Relaxed point defects in OsIrTeSSbSe (Pc)

Each is one defect in a periodic cell, named by the atoms that it adds and removes. Nearby atoms may have rearranged, and its site needn't be the most stable one. Unless it was free, the lattice is the bulk crystal's, which may come from another functional.

One interstitial Ir atom (Ir9Os8S8Sb8Se8Te8, charge +4, atomic moments summing to 0.9 μB), loosely relaxed in r2SCAN+rVV10:
49
Lattice="-5.9835 -6.1177 6.1243 5.9835 -6.1177 -6.1243 6.2961 -6.1177 6.1247" pbc="T T T"
S 3.706 -3.83 -2.368
Sb 5.234 -6.933 -2.33
Se 6.844 -9.905 -0.788
Te 2.211 -6.894 -0.843
Os 2.907 -10.715 -0.263
Os 9.152 -10.618 -0.105
Os 3.027 -4.493 -0.116
Ir 6.088 -7.642 0.018
Sb 5.44 -11.506 0.637
Sb 11.432 -11.459 0.722
S 3.909 -8.042 0.692
Ir 3.848 -9.917 1.938
Te 2.12 -11.709 2.147
Te 8.503 -11.425 2.279
Se 0.796 -8.421 2.275
Se 6.952 -8.394 2.292
Te 2.348 -5.283 2.299
Se 0.738 -2.345 2.302
Os 3.103 -13.945 2.96
Os 9.236 -13.878 2.965
Os 3.176 -7.704 2.999
Ir -0.049 -10.677 3.069
Ir 6.121 -10.621 3.133
Ir -0.022 -4.565 3.099
S -2.277 -3.823 3.736
Sb 5.394 -13.067 3.781
Sb -0.71 -6.968 3.775
Sb 5.464 -6.873 3.823
S 3.871 -3.832 3.76
S 4.056 -9.817 4.139
Se 6.936 -16.115 5.299
Te 2.473 -13.067 5.347
Se 0.876 -9.953 5.314
Te -3.72 -7.042 5.309
Se 7.011 -9.983 5.391
Te 2.446 -6.931 5.386
Ir 6.225 -13.845 6.135
Os 3.213 -10.594 6.057
Ir 0.093 -7.745 6.129
Ir 6.208 -7.732 6.16
S 3.952 -14.555 6.807
Sb -0.626 -11.368 6.834
S -2.192 -8.459 6.826
Sb 5.488 -11.486 6.891
S 3.948 -8.417 6.885
Te 2.492 -11.465 8.424
Se 0.929 -8.417 8.403
Os 3.286 -13.912 9.085
Ir 0.143 -10.646 9.187

One interstitial Ir atom (Ir9Os8S8Sb8Se8Te8, charge -2, atomic moments summing to 0.9 μB), loosely relaxed in r2SCAN+rVV10:
49
Lattice="-5.9835 -6.1177 6.1243 5.9835 -6.1177 -6.1243 6.2961 -6.1177 6.1247" pbc="T T T"
Sb 5.232 -6.933 -2.351
S 3.725 -3.808 -2.388
Se 6.847 -9.917 -0.801
Te 2.256 -6.889 -0.848
Se 0.78 -3.816 -0.779
Os 3.027 -10.59 -0.179
Os 9.189 -10.573 -0.134
Os 3.034 -4.444 -0.121
Ir 6.063 -7.691 -0.015
Sb 5.313 -11.381 0.72
Sb 11.443 -11.447 0.66
S 3.794 -8.424 0.697
Sb 5.237 -5.407 0.794
Te 2.254 -11.557 2.101
Te 8.537 -11.465 2.207
Se 0.721 -8.373 2.212
Te 2.343 -5.205 2.242
Se 6.921 -8.415 2.26
Se 0.771 -2.294 2.26
Os 3.04 -7.54 2.764
Os 3.124 -13.877 2.933
Os 9.258 -13.879 2.934
Ir -0.135 -10.682 3.001
Ir 6.248 -10.703 3.037
Ir -0.017 -4.517 3.066
Sb 5.414 -13.033 3.736
Ir 2.345 -9.776 3.791
Sb -0.754 -6.903 3.791
Sb 5.35 -6.932 3.765
S -2.264 -3.796 3.761
S 4.456 -9.839 4.189
Te 2.38 -6.867 5.248
Se 6.991 -16.049 5.313
Te 2.441 -13.013 5.315
Te -3.725 -6.907 5.291
Se 0.749 -9.909 5.514
Ir 6.186 -13.803 6.08
Os 3.241 -10.646 6.147
Ir 0.009 -7.657 6.145
Ir 6.207 -7.695 6.112
S 3.944 -14.548 6.782
S -2.19 -8.423 6.812
Sb 5.527 -11.453 6.875
S 3.988 -8.465 6.896
Te 2.492 -11.461 8.435
Se 0.936 -8.418 8.384
Os 3.266 -13.884 9.079
Ir 0.135 -10.662 9.204
S -2.097 -9.886 9.88

One interstitial Os atom (Ir8Os9S8Sb8Se8Te8, charge +2), loosely relaxed in r2SCAN+rVV10:
49
Lattice="-5.9835 -6.1177 6.1243 5.9835 -6.1177 -6.1243 6.2961 -6.1177 6.1247" pbc="T T T"
Sb 5.219 -6.904 -2.355
S 9.838 -9.886 -2.338
S 3.678 -3.801 -2.342
Se 6.84 -9.923 -0.76
Te 2.224 -6.877 -0.788
Se 0.708 -3.839 -0.718
Os 3.021 -10.618 -0.204
Os 9.16 -10.568 -0.065
Os 3.015 -4.471 -0.073
Ir 6.065 -7.679 -0.035
S 3.922 -8.471 0.299
Sb 5.329 -11.457 0.689
Sb 11.435 -11.416 0.724
Sb 5.323 -5.298 0.73
Te 2.143 -11.594 2.177
Os 3.659 -9.612 2.229
Te 8.497 -11.409 2.292
Se 0.697 -8.382 2.295
Se 6.87 -8.382 2.309
Te 2.309 -5.199 2.332
Se 0.733 -2.298 2.296
Os 3.091 -13.888 2.979
Os 9.217 -13.856 2.968
Ir 6.126 -10.658 3.118
Ir -0.085 -10.649 3.081
Os 2.925 -7.533 3.079
Ir -0.057 -4.513 3.111
S -2.3 -3.812 3.715
Sb 5.391 -13.074 3.785
Sb -0.785 -6.912 3.823
Sb 5.336 -6.872 3.84
S 4.178 -10.098 4.24
Se 6.958 -16.047 5.332
Te -3.757 -6.977 5.345
Te 2.44 -13.041 5.366
Se 0.856 -9.934 5.353
Te 2.375 -6.855 5.419
Os 3.203 -10.628 6.126
Ir 6.196 -13.81 6.153
Ir 0.047 -7.706 6.164
Ir 6.168 -7.701 6.156
S 3.917 -14.523 6.834
S -2.216 -8.426 6.842
Sb 5.487 -11.464 6.935
S 3.923 -8.395 6.895
Se 0.917 -8.417 8.416
Te 2.442 -11.457 8.462
Os 3.226 -13.879 9.121
Ir 0.102 -10.642 9.223

One interstitial Os atom (Ir8Os9S8Sb8Se8Te8, charge +4), loosely relaxed in r2SCAN+rVV10:
49
Lattice="-5.9835 -6.1177 6.1243 5.9835 -6.1177 -6.1243 6.2961 -6.1177 6.1247" pbc="T T T"
S 3.704 -3.832 -2.372
Sb 5.233 -6.934 -2.33
Se 6.854 -9.906 -0.791
Te 2.207 -6.886 -0.849
Os 2.937 -10.709 -0.244
Os 9.157 -10.619 -0.102
Os 3.021 -4.491 -0.117
Ir 6.082 -7.641 0.025
Sb 5.456 -11.515 0.621
Sb 11.437 -11.459 0.725
S 3.888 -8.009 0.705
Os 3.884 -9.906 1.893
Te 2.133 -11.682 2.168
Te 8.512 -11.431 2.279
Se 0.788 -8.427 2.282
Se 6.947 -8.394 2.292
Te 2.348 -5.281 2.292
Se 0.742 -2.342 2.303
Os 3.106 -13.943 2.964
Os 9.234 -13.885 2.968
Os 3.163 -7.715 2.991
Ir -0.054 -10.675 3.073
Ir 6.12 -10.63 3.119
Ir -0.018 -4.566 3.098
S -2.264 -3.822 3.736
Sb 5.394 -13.072 3.783
Sb -0.713 -6.969 3.772
Sb 5.454 -6.88 3.826
S 3.872 -3.832 3.759
S 3.996 -9.832 4.107
Se 6.948 -16.112 5.314
Te 2.468 -13.068 5.348
Se 0.866 -9.954 5.317
Te -3.716 -7.049 5.318
Se 7 -9.98 5.378
Te 2.454 -6.938 5.389
Ir 6.227 -13.844 6.137
Os 3.201 -10.601 6.066
Ir 0.098 -7.747 6.127
Ir 6.205 -7.733 6.163
S 3.954 -14.555 6.808
Sb -0.634 -11.366 6.838
S -2.186 -8.458 6.826
Sb 5.487 -11.482 6.886
S 3.954 -8.42 6.885
Te 2.488 -11.473 8.421
Se 0.928 -8.424 8.405
Os 3.281 -13.913 9.086
Ir 0.148 -10.651 9.193

One interstitial Os atom (Ir8Os9S8Sb8Se8Te8, charge -2), loosely relaxed in r2SCAN+rVV10:
49
Lattice="-5.9835 -6.1177 6.1243 5.9835 -6.1177 -6.1243 6.2961 -6.1177 6.1247" pbc="T T T"
S 3.712 -3.8 -2.355
Sb 5.218 -6.953 -2.322
Te 2.182 -6.812 -0.906
Se 6.825 -9.918 -0.786
Os 2.951 -10.788 -0.303
Os 9.16 -10.581 -0.097
Os 3.035 -4.473 -0.099
Ir 6.155 -7.619 -0.004
Sb 5.256 -11.413 0.709
Os 2.303 -8.687 0.709
Sb 5.329 -5.296 0.688
Sb 11.426 -11.452 0.76
S 4.378 -8.434 1.2
Te 2.278 -11.488 2.207
Te 8.464 -11.442 2.245
Se 6.99 -8.414 2.303
Te 2.34 -5.317 2.27
Se 0.768 -2.303 2.276
Se 0.701 -8.42 2.454
Os 3.123 -13.9 2.936
Os 9.23 -13.874 2.9
Ir -0.078 -10.671 3.101
Ir 6.112 -10.648 3.06
Os 3.105 -7.683 3.068
Ir -0.015 -4.527 3.063
Sb 5.369 -13.013 3.748
S 3.849 -3.79 3.734
Sb 5.423 -6.893 3.83
S -2.272 -3.812 3.759
S 3.896 -9.874 3.856
Sb -0.837 -6.822 3.865
Se 6.89 -16.092 5.286
Te 2.463 -12.986 5.273
Se 0.852 -9.914 5.335
Se 6.978 -9.939 5.336
Te -3.743 -7.04 5.306
Te 2.39 -6.875 5.392
Os 3.19 -10.574 6.011
Ir 6.097 -13.785 6.093
Ir 6.176 -7.715 6.144
Ir 0.039 -7.679 6.16
S 3.955 -14.544 6.827
S -2.193 -8.463 6.836
S 3.939 -8.438 6.843
Sb 5.454 -11.415 6.854
Te 2.468 -11.467 8.34
Se 0.914 -8.409 8.398
Os 3.26 -13.911 9.073
Ir 0.105 -10.658 9.157

One interstitial Os atom (Ir8Os9S8Sb8Se8Te8, charge +3, atomic moments summing to 0.9 μB), loosely relaxed in r2SCAN+rVV10:
49
Lattice="-5.9835 -6.1177 6.1243 5.9835 -6.1177 -6.1243 6.2961 -6.1177 6.1247" pbc="T T T"
Sb 5.219 -6.905 -2.358
S 9.835 -9.899 -2.337
S 3.678 -3.801 -2.332
Se 6.837 -9.924 -0.766
Te 2.212 -6.874 -0.791
Se 0.705 -3.836 -0.71
Os 2.996 -10.61 -0.211
Os 9.149 -10.571 -0.061
Os 3.019 -4.487 -0.073
Ir 6.07 -7.682 -0.039
S 3.924 -8.465 0.242
Sb 5.334 -11.453 0.688
Sb 11.429 -11.417 0.731
Sb 5.327 -5.303 0.731
Os 3.681 -9.647 2.138
Te 2.135 -11.615 2.177
Se 6.89 -14.523 2.299
Te 8.481 -11.394 2.306
Se 0.726 -8.387 2.296
Se 6.885 -8.373 2.304
Te 2.315 -5.234 2.338
Se 0.736 -2.309 2.303
Os 3.091 -13.898 2.98
Os 9.21 -13.849 2.966
Ir -0.083 -10.649 3.081
Ir 6.087 -10.602 3.14
Os 2.995 -7.587 3.119
Ir -0.053 -4.526 3.113
S -2.304 -3.811 3.694
Sb 5.379 -13.059 3.792
Sb -0.77 -6.923 3.82
Sb 5.371 -6.86 3.855
S 4.115 -10.018 4.224
Se 6.946 -16.051 5.33
Te 2.442 -13.045 5.371
Se 0.846 -9.933 5.355
Te -3.749 -6.987 5.353
Te 2.385 -6.863 5.451
Os 3.196 -10.608 6.11
Ir 6.198 -13.806 6.155
Ir 0.042 -7.71 6.171
Ir 6.175 -7.701 6.168
S 3.919 -14.522 6.837
Sb 5.48 -11.459 6.929
S -2.217 -8.439 6.851
S 3.921 -8.384 6.907
Te 2.447 -11.453 8.461
Os 3.233 -13.879 9.123
Ir 0.104 -10.636 9.22

One interstitial Os atom (Ir8Os9S8Sb8Se8Te8, charge +1, atomic moments summing to 0.9 μB), loosely relaxed in r2SCAN+rVV10:
49
Lattice="-5.9835 -6.1177 6.1243 5.9835 -6.1177 -6.1243 6.2961 -6.1177 6.1247" pbc="T T T"
Sb 5.219 -6.909 -2.359
S 9.835 -9.883 -2.331
S 3.68 -3.804 -2.339
Se 6.836 -9.928 -0.761
Te 2.224 -6.882 -0.79
Se 0.72 -3.835 -0.723
Os 3.026 -10.623 -0.195
Os 9.163 -10.563 -0.062
Os 3.018 -4.48 -0.06
Ir 6.066 -7.682 -0.039
S 3.919 -8.476 0.303
Sb 5.333 -11.462 0.706
Sb 11.437 -11.418 0.721
Sb 5.322 -5.307 0.73
Te 2.169 -11.569 2.198
Os 3.682 -9.592 2.234
Te 8.509 -11.422 2.286
Se 0.672 -8.375 2.304
Se 6.872 -8.393 2.308
Te 2.299 -5.196 2.338
Se 0.739 -2.293 2.289
Os 3.098 -13.877 2.976
Os 9.216 -13.855 2.962
Ir -0.082 -10.651 3.079
Ir 6.175 -10.693 3.095
Os 2.882 -7.534 3.066
Ir -0.066 -4.504 3.105
S -2.312 -3.822 3.715
Sb 5.397 -13.068 3.785
Sb -0.798 -6.902 3.821
Sb 5.313 -6.889 3.826
S 4.25 -10.006 4.278
Se 6.961 -16.048 5.337
Te -3.761 -6.972 5.345
Te 2.439 -13.036 5.357
Se 0.857 -9.944 5.353
Te 2.363 -6.848 5.411
Os 3.18 -10.653 6.133
Ir 6.163 -7.702 6.148
Ir 6.19 -13.807 6.155
Ir 0.038 -7.711 6.158
S 3.915 -14.522 6.837
S -2.218 -8.432 6.843
Sb 5.482 -11.455 6.925
S 3.916 -8.407 6.889
Se 0.912 -8.427 8.414
Te 2.436 -11.462 8.455
Os 3.22 -13.877 9.122
Ir 0.1 -10.653 9.225

One interstitial Os atom (Ir8Os9S8Sb8Se8Te8, charge +5, atomic moments summing to 0.9 μB), loosely relaxed in r2SCAN+rVV10:
49
Lattice="-5.9835 -6.1177 6.1243 5.9835 -6.1177 -6.1243 6.2961 -6.1177 6.1247" pbc="T T T"
S 3.703 -3.832 -2.366
Sb 5.234 -6.933 -2.324
Se 6.855 -9.894 -0.797
Te 2.203 -6.892 -0.846
Os 2.932 -10.705 -0.255
Os 9.153 -10.609 -0.11
Os 3.02 -4.499 -0.115
Ir 6.085 -7.642 0.032
Sb 5.472 -11.512 0.615
Sb 11.428 -11.459 0.723
S 3.899 -8.026 0.703
Os 3.875 -9.926 1.897
Te 2.104 -11.686 2.16
Te 8.51 -11.423 2.279
Se 0.785 -8.429 2.274
Se 6.951 -8.387 2.297
Te 2.348 -5.29 2.295
Se 0.742 -2.344 2.303
Os 3.109 -13.93 2.956
Os 9.236 -13.884 2.966
Os 3.167 -7.743 2.99
Ir -0.063 -10.674 3.073
Ir 6.115 -10.616 3.117
Ir -0.02 -4.565 3.098
S -2.263 -3.812 3.726
Sb 5.4 -13.071 3.785
Sb -0.705 -6.968 3.777
Sb 5.454 -6.877 3.833
S 3.866 -3.827 3.756
S 4.01 -9.847 4.112
Se 6.944 -16.11 5.309
Te 2.472 -13.068 5.346
Se 0.868 -9.956 5.316
Te -3.714 -7.054 5.329
Se 7.001 -9.983 5.381
Te 2.458 -6.93 5.388
Ir 6.224 -13.842 6.142
Os 3.196 -10.6 6.065
Ir 0.105 -7.75 6.132
Ir 6.203 -7.736 6.164
S 3.95 -14.552 6.807
Sb -0.632 -11.368 6.841
S -2.181 -8.463 6.827
Sb 5.483 -11.48 6.889
S 3.956 -8.414 6.877
Te 2.483 -11.472 8.428
Se 0.938 -8.42 8.403
Os 3.288 -13.91 9.092
Ir 0.139 -10.643 9.194

One interstitial Os atom (Ir8Os9S8Sb8Se8Te8, charge -3, atomic moments summing to 0.8 μB), loosely relaxed in r2SCAN+rVV10:
49
Lattice="-5.9835 -6.1177 6.1243 5.9835 -6.1177 -6.1243 6.2961 -6.1177 6.1247" pbc="T T T"
S 3.739 -9.835 -2.3
Sb 5.251 -6.963 -2.316
S 3.698 -3.753 -2.344
Te 2.154 -6.678 -1.048
Se 6.87 -9.922 -0.781
Os 3.061 -4.364 -0.153
Os 3.067 -10.5 -0.066
Os 9.188 -10.546 -0.107
Ir 6.119 -7.675 0.013
Ir -0.066 -1.545 0.073
Sb 11.456 -11.413 0.742
Sb 5.313 -5.29 0.723
Sb 5.339 -11.428 0.765
S 4.233 -8.628 0.943
Os 2.149 -7.96 1.026
Te 8.487 -11.409 2.208
Te 2.296 -5.514 2.16
Te 2.291 -11.474 2.267
Se 6.987 -8.384 2.313
Se 0.805 -2.333 2.308
Se 0.385 -8.475 2.352
Os 3.134 -13.88 2.947
Os 9.272 -13.853 2.898
Ir -0.101 -10.689 3.105
Ir 6.146 -10.636 3.103
Ir -0.009 -4.536 3.097
Os 3.401 -7.883 3.185
Sb 5.377 -13.008 3.737
S 3.916 -16.003 3.787
S 3.989 -9.919 3.919
Sb -0.804 -6.815 3.91
Sb 5.543 -6.845 3.876
Se 6.974 -15.991 5.345
Te 2.44 -12.965 5.308
Te 2.445 -6.872 5.302
Te -3.729 -6.814 5.334
Se 0.867 -9.915 5.353
Se 7.005 -9.86 5.363
Os 3.222 -10.549 6.044
Ir 6.018 -13.764 6.092
Ir 0.078 -7.681 6.171
S 3.899 -14.521 6.842
Sb 5.467 -11.383 6.88
S -2.153 -8.426 6.884
S 3.989 -8.4 6.862
Te 2.496 -11.426 8.396
Se 0.953 -8.397 8.394
Os 3.274 -13.854 9.102
Ir 0.161 -10.622 9.196

One interstitial Sb atom (Ir8Os8S8Sb9Se8Te8, charge +1), loosely relaxed in r2SCAN+rVV10:
49
Lattice="-5.9835 -6.1177 6.1243 5.9835 -6.1177 -6.1243 6.2961 -6.1177 6.1247" pbc="T T T"
S 3.7 -3.8 -2.376
Sb 5.232 -6.951 -2.306
Te 2.075 -6.645 -1.054
Se 6.812 -9.922 -0.774
Os 2.885 -10.848 -0.204
Os 9.138 -10.6 -0.11
Os 3.023 -4.444 -0.106
Ir 6.229 -7.606 0.004
Sb 2.5 -8.565 0.629
Sb 5.263 -11.429 0.724
Sb 5.326 -5.291 0.667
Sb 11.402 -11.468 0.758
S 4.666 -8.483 1.352
Te 8.461 -11.406 2.227
Te 2.284 -11.505 2.254
Se 7.065 -8.389 2.347
Te 2.328 -5.28 2.281
Se 0.754 -2.291 2.283
Se 0.562 -8.375 2.426
Os 3.114 -13.885 2.935
Os 9.238 -13.864 2.894
Os 3.086 -7.717 3.014
Ir -0.061 -10.668 3.088
Ir 6.126 -10.663 3.068
Ir -0.036 -4.509 3.077
Sb 5.383 -13.043 3.729
S 3.828 -3.819 3.727
S 3.834 -9.959 3.804
Sb 5.427 -6.904 3.829
S -2.338 -3.825 3.758
Sb -0.818 -6.797 3.902
Se 6.83 -16.169 5.252
Te 2.5 -13.009 5.286
Se 0.851 -9.926 5.335
Se 6.949 -9.932 5.348
Te -3.749 -7.08 5.338
Te 2.389 -6.907 5.392
Os 3.188 -10.597 6.011
Ir 6.077 -13.808 6.094
Ir 6.149 -7.728 6.148
Ir 0.044 -7.69 6.154
S 3.918 -14.542 6.797
S -2.193 -8.453 6.833
S 3.916 -8.429 6.82
Sb 5.453 -11.423 6.858
Te 2.481 -11.436 8.386
Se 0.919 -8.427 8.377
Os 3.299 -13.878 9.106
Ir 0.085 -10.672 9.145

One interstitial Sb atom (Ir8Os8S8Sb9Se8Te8, charge +3), loosely relaxed in r2SCAN+rVV10:
49
Lattice="-5.9835 -6.1177 6.1243 5.9835 -6.1177 -6.1243 6.2961 -6.1177 6.1247" pbc="T T T"
Sb 5.31 -6.843 -2.433
S 9.852 -9.918 -2.307
S 3.742 -3.79 -2.298
Te 2.141 -6.752 -0.765
Se 6.889 -9.957 -0.743
S 3.902 -8.496 -0.689
Os 3.073 -10.653 -0.126
Os 9.198 -10.562 -0.004
Ir 6.092 -7.687 -0.026
Os 3.041 -4.461 -0.029
Ir -0.08 -1.574 0.09
Sb 5.375 -11.539 0.705
Sb 5.328 -5.318 0.774
Sb 4.395 -8.937 1.63
Se 6.927 -14.535 2.342
Te 2.339 -11.449 2.321
Te 8.506 -11.37 2.345
Se 0.817 -8.371 2.335
Se 0.801 -2.326 2.327
Se 7 -8.312 2.408
Te 2.381 -5.31 2.384
Os 3.117 -13.858 3.008
Os 9.236 -13.818 2.973
Ir 0.027 -10.606 3.106
Ir 6.054 -10.571 3.104
Ir 0 -4.561 3.114
Os 3.063 -7.684 3.267
S -2.298 -3.999 3.622
Sb 5.406 -13.037 3.813
Sb -0.691 -6.952 3.844
S 3.79 -9.968 4.036
Sb 5.385 -6.833 3.959
Se 7.017 -16.055 5.378
Te 2.477 -13.03 5.381
Se 0.853 -9.957 5.409
Se 6.975 -9.93 5.404
Te -3.694 -6.989 5.409
Te 2.397 -6.869 5.541
Os 3.183 -10.61 6.114
Ir 6.212 -13.807 6.184
Ir 0.068 -7.758 6.218
Sb 5.517 -17.51 6.896
S 3.973 -14.531 6.87
Sb 5.479 -11.437 6.913
S -2.189 -8.441 6.884
S 3.943 -8.395 6.901
Te 2.442 -11.51 8.434
Os 3.322 -13.905 9.147
Ir 0.131 -10.64 9.263

One interstitial Sb atom (Ir8Os8S8Sb9Se8Te8, charge +5), relaxed in r2SCAN+rVV10:
49
Lattice="-5.9835 -6.1177 6.1243 5.9835 -6.1177 -6.1243 6.2961 -6.1177 6.1247" pbc="T T T"
Os 3.043 -7.821 -2.994
Sb 5.4 -6.85 -2.467
S 9.876 -9.917 -2.298
S 3.768 -8.352 -0.776
Se 6.907 -9.96 -0.746
Te 2.063 -6.654 -0.714
Os 3.096 -10.581 -0.179
Ir 6.049 -7.7 -0.07
Os 9.214 -10.578 0.006
Os 3.062 -4.426 -0.042
Ir -0.064 -1.571 0.104
Sb 5.403 -11.534 0.686
Sb 5.336 -5.316 0.76
Sb 4.462 -8.959 1.609
Te 2.362 -11.433 2.315
Se 0.834 -8.383 2.32
Se 0.848 -2.351 2.313
Se 6.963 -14.543 2.368
Te 8.53 -11.371 2.374
Se 7.023 -8.306 2.416
Te 2.418 -5.299 2.398
Os 3.132 -13.851 3.002
Ir 0.048 -10.595 3.106
Ir 6.077 -10.573 3.109
Ir 0.039 -4.578 3.116
Os 3.072 -7.693 3.243
S -2.215 -4.047 3.632
Sb 5.417 -13.034 3.805
S -2.227 -9.9 3.833
Sb -0.661 -6.964 3.849
S 3.797 -9.979 4.006
Sb 5.4 -6.84 3.956
Se 7.028 -16.057 5.363
Te 2.486 -13.045 5.39
Se 0.876 -9.961 5.41
Se 6.977 -9.913 5.405
Te -3.661 -6.974 5.432
Te 2.437 -6.887 5.549
Os 3.19 -10.618 6.13
Ir 6.199 -13.805 6.181
Ir 0.104 -7.762 6.228
Sb 5.54 -17.503 6.892
S 3.977 -14.538 6.875
Sb 5.486 -11.434 6.919
S -2.146 -8.432 6.892
S 3.984 -8.418 6.916
Te 2.46 -11.499 8.431
Os 3.331 -13.879 9.148
Ir 0.157 -10.652 9.256

One interstitial Sb atom (Ir8Os8S8Sb9Se8Te8, charge +2, atomic moments summing to 0.8 μB), loosely relaxed in r2SCAN+rVV10:
49
Lattice="-5.9835 -6.1177 6.1243 5.9835 -6.1177 -6.1243 6.2961 -6.1177 6.1247" pbc="T T T"
S 3.703 -3.797 -2.377
Sb 5.23 -6.961 -2.318
Te 2.079 -6.608 -1.089
Se 6.82 -9.923 -0.783
Os 2.912 -10.796 -0.165
Os 9.142 -10.592 -0.113
Os 3.023 -4.422 -0.107
Ir 6.198 -7.624 0.002
Sb 2.421 -8.509 0.602
Sb 5.284 -11.439 0.727
Sb 5.316 -5.292 0.668
Sb 11.402 -11.469 0.763
S 4.64 -8.519 1.337
Te 8.47 -11.404 2.217
Te 2.303 -11.504 2.278
Se 7.041 -8.405 2.342
Te 2.332 -5.283 2.275
Se 0.755 -2.299 2.282
Se 0.578 -8.406 2.457
Os 3.112 -13.896 2.944
Os 9.231 -13.877 2.887
Os 3.093 -7.731 3
Ir -0.055 -10.685 3.094
Ir 6.133 -10.67 3.075
Ir -0.033 -4.516 3.076
Sb 5.381 -13.049 3.734
S -2.333 -3.823 3.745
S 3.835 -3.83 3.723
S 3.841 -9.964 3.804
Sb 5.423 -6.905 3.831
Sb -0.823 -6.798 3.895
Se 6.833 -16.173 5.259
Te 2.492 -13.015 5.299
Se 0.847 -9.936 5.34
Se 6.949 -9.919 5.349
Te -3.749 -7.048 5.352
Te 2.398 -6.912 5.381
Os 3.185 -10.6 6.008
Ir 6.096 -13.811 6.107
Ir 0.051 -7.693 6.149
Ir 6.152 -7.72 6.151
S 3.916 -14.538 6.803
S -2.194 -8.438 6.836
S 3.918 -8.431 6.809
Sb 5.456 -11.418 6.856
Te 2.49 -11.427 8.386
Se 0.914 -8.43 8.378
Os 3.287 -13.871 9.111
Ir 0.097 -10.679 9.147

One interstitial Sb atom (Ir8Os8S8Sb9Se8Te8, charge +4, atomic moments summing to 0.8 μB), loosely relaxed in r2SCAN+rVV10:
49
Lattice="-5.9835 -6.1177 6.1243 5.9835 -6.1177 -6.1243 6.2961 -6.1177 6.1247" pbc="T T T"
Os 3.018 -7.788 -3.042
Sb 5.388 -6.845 -2.444
S 9.876 -9.917 -2.297
S 3.804 -8.411 -0.812
Se 6.906 -9.956 -0.738
Te 2.098 -6.685 -0.713
Os 3.083 -10.62 -0.156
Ir 6.094 -7.683 -0.051
Os 9.215 -10.574 0.01
Os 3.066 -4.434 -0.033
Ir -0.064 -1.572 0.102
Sb 5.391 -11.528 0.705
Sb 5.346 -5.315 0.766
Sb 4.423 -8.921 1.577
Te 2.362 -11.438 2.312
Se 0.834 -8.376 2.335
Se 0.841 -2.342 2.32
Se 6.958 -14.54 2.362
Te 8.526 -11.374 2.371
Se 7.017 -8.318 2.408
Te 2.415 -5.302 2.397
Os 3.14 -13.855 3.004
Ir 0.049 -10.599 3.108
Ir 6.072 -10.571 3.109
Ir 0.033 -4.573 3.119
Os 3.081 -7.691 3.253
S -2.234 -4.052 3.623
Sb 5.422 -13.032 3.812
S -2.224 -9.902 3.833
Sb -0.668 -6.961 3.851
S 3.807 -9.967 4.006
Sb 5.405 -6.842 3.955
Se 7.026 -16.056 5.372
Te 2.496 -13.033 5.38
Se 0.876 -9.952 5.412
Se 6.985 -9.916 5.406
Te -3.671 -6.98 5.417
Te 2.425 -6.876 5.548
Os 3.199 -10.61 6.12
Ir 6.209 -13.807 6.189
Ir 0.097 -7.753 6.228
Sb 5.538 -17.506 6.898
S 3.982 -14.534 6.877
Sb 5.491 -11.433 6.918
S -2.155 -8.431 6.89
S 3.976 -8.408 6.911
Te 2.452 -11.513 8.422
Os 3.335 -13.894 9.148
Ir 0.154 -10.647 9.263

One interstitial Te atom (Ir8Os8S8Sb8Se8Te9, charge +2), loosely relaxed in r2SCAN+rVV10:
49
Lattice="-5.9835 -6.1177 6.1243 5.9835 -6.1177 -6.1243 6.2961 -6.1177 6.1247" pbc="T T T"
Sb 5.321 -6.947 -2.32
Te 2.179 -6.751 -0.96
Se 6.923 -9.975 -0.769
Os 3.026 -10.664 -0.066
Os 9.223 -10.63 -0.091
Ir 6.339 -7.632 -0.061
Os 3.087 -4.489 -0.092
S 2.431 -8.527 0.694
Sb 5.398 -11.594 0.76
Sb 11.504 -11.462 0.762
Te 4.663 -8.822 1.21
Te 2.369 -11.495 2.334
Te 8.557 -11.423 2.269
Te 2.372 -5.314 2.29
Se 0.832 -2.303 2.291
Se 7.133 -8.383 2.372
Se 0.588 -8.365 2.457
Os 3.191 -13.9 2.948
Os 9.312 -13.874 2.965
Os 3.028 -7.763 2.997
Os -2.942 -7.734 3.037
Ir 0.012 -10.666 3.103
Ir 6.21 -10.706 3.089
Ir 0.037 -4.515 3.101
S 3.903 -3.853 3.744
Sb 5.473 -13.089 3.759
S -2.218 -9.927 3.782
Sb 5.431 -6.937 3.83
S -2.244 -3.806 3.775
S 3.874 -9.998 3.884
Sb -0.732 -6.824 3.917
Se 6.934 -16.138 5.276
Te 2.629 -13.022 5.325
Se 0.916 -9.983 5.364
Se 7.03 -9.95 5.362
Te -3.674 -6.986 5.382
Te 2.474 -6.941 5.405
Ir 6.152 -13.809 6.129
Os 3.257 -10.606 6.067
Ir 0.133 -7.775 6.164
Ir 6.235 -7.729 6.157
S 3.995 -14.563 6.835
Sb -0.593 -11.466 6.818
S -2.137 -8.48 6.835
S 4 -8.441 6.849
Sb 5.529 -11.431 6.882
Te 2.555 -11.437 8.443
Se 1.008 -8.47 8.402
Ir 0.154 -10.706 9.182
